Relaxed crystal structures

Hf(SO4)2·4H2O (Fddd), relaxed in r2SCAN+rVV10:
{"group": "Fddd", "origin": 2, "cell": {"a": 5.398, "b": 11.646, "c": 25.743}, "sites": [["Hf", "8a", 0.125, 0.125, 0.125], ["H", "32h", 0.0644, 0.2465, 0.9418], ["H", "32h", 0.1169, 0.3562, 0.2751], ["S", "16g", 0.125, 0.125, 0.4315], ["O", "32h", 0.0949, 0.3195, 0.3094], ["O", "32h", 0.0956, 0.0235, 0.8528], ["O", "32h", 0.0967, 0.3564, 0.7135]]}

HBO2 (P212121), relaxed in r2SCAN+rVV10:
{"group": "P2_12_12_1", "cell": {"a": 4.013, "b": 4.053, "c": 6.656}, "sites": [["B", "4a", 0.0316, 0.7504, 0.6377], ["O", "4a", 0.3208, 0.9084, 0.5246], ["O", "4a", 0.1641, 0.497, 0.765], ["H", "4a", 0.4881, 1.0106, 0.6191]]}

Be(OH)F (P212121), relaxed in r2SCAN+rVV10:
{"group": "P2_12_12_1", "cell": {"a": 4.812, "b": 4.566, "c": 5.746}, "sites": [["Be", "4a", 0.0861, 0.6788, 0.618], ["O", "4a", 0.4147, 0.7445, 0.6135], ["F", "4a", 0.0476, 0.3404, 0.6696], ["H", "4a", 0.4645, 0.8849, 0.7347]]}

HBO2 (R3), relaxed in r2SCAN+rVV10:
{"group": "R3", "cell": {"a": 6.618, "c": 6.903}, "sites": [["B", "9b", 0.1991, 0.2232, 0], ["O", "9b", 0.2435, 0.29, 0.2165], ["O", "9b", 0.2197, 0.0236, 0.9594], ["H", "9b", 0.1306, 0.3355, 0.2682]]}

HBO2 (P21), relaxed in r2SCAN+rVV10:
{"group": "P2_1", "cell": {"a": 4.11, "b": 6.588, "c": 4.013, "beta": 89.68}, "sites": [["B", "2a", 0.7621, 0.624, 0.7664], ["B", "2a", 0.7534, 0.3688, 0.3045], ["O", "2a", 0.9132, 0.5236, 0.069], ["O", "2a", 0.5981, 0.4744, 0.5732], ["O", "2a", 0.5032, 0.2631, 0.0932], ["O", "2a", 1.0025, 0.7322, 0.5813], ["H", "2a", 0.0089, 0.6232, 0.2346], ["H", "2a", 0.4743, 0.3333, 0.8719]]}

Be(OH)F (Pna21), relaxed in r2SCAN:
{"group": "Pna2_1", "cell": {"a": 4.829, "b": 5.927, "c": 4.574}, "sites": [["Be", "4a", 0.0882, 0.1305, 0], ["F", "4a", 0.036, 0.0784, 0.3329], ["O", "4a", 0.415, 0.1433, 0.9372], ["H", "4a", 0.4733, 0.0566, 0.7676]]}

Be(OH)F (Pna21), relaxed in r2SCAN+rVV10:
{"group": "Pna2_1", "cell": {"a": 4.817, "b": 5.843, "c": 4.5}, "sites": [["Be", "4a", 0.0888, 0.1306, 0], ["F", "4a", 0.0398, 0.0842, 0.3403], ["O", "4a", 0.4151, 0.1411, 0.9321], ["H", "4a", 0.4716, 0.0561, 0.7557]]}

Be(OH)F (P212121), relaxed in r2SCAN+rVV10:
{"group": "P2_12_12_1", "cell": {"a": 4.148, "b": 4.385, "c": 7.295}, "sites": [["Be", "4a", 0.0073, 0.7752, 0.6309], ["O", "4a", 0.3203, 0.4567, 0.2673], ["F", "4a", 0.7709, 0.5865, 0.5053], ["H", "4a", 0.1561, 0.3594, 0.3405]]}

Be(OH)F (R3), relaxed in r2SCAN+rVV10:
{"group": "R3", "cell": {"a": 7.455, "c": 7.002}, "sites": [["Be", "9b", 0.2007, 0.2277, 0], ["F", "9b", 0.2488, 0.2885, 0.2189], ["O", "9b", 0.2132, 0.025, 0.9513], ["H", "9b", 0.3442, 0.0407, 0.9927]]}
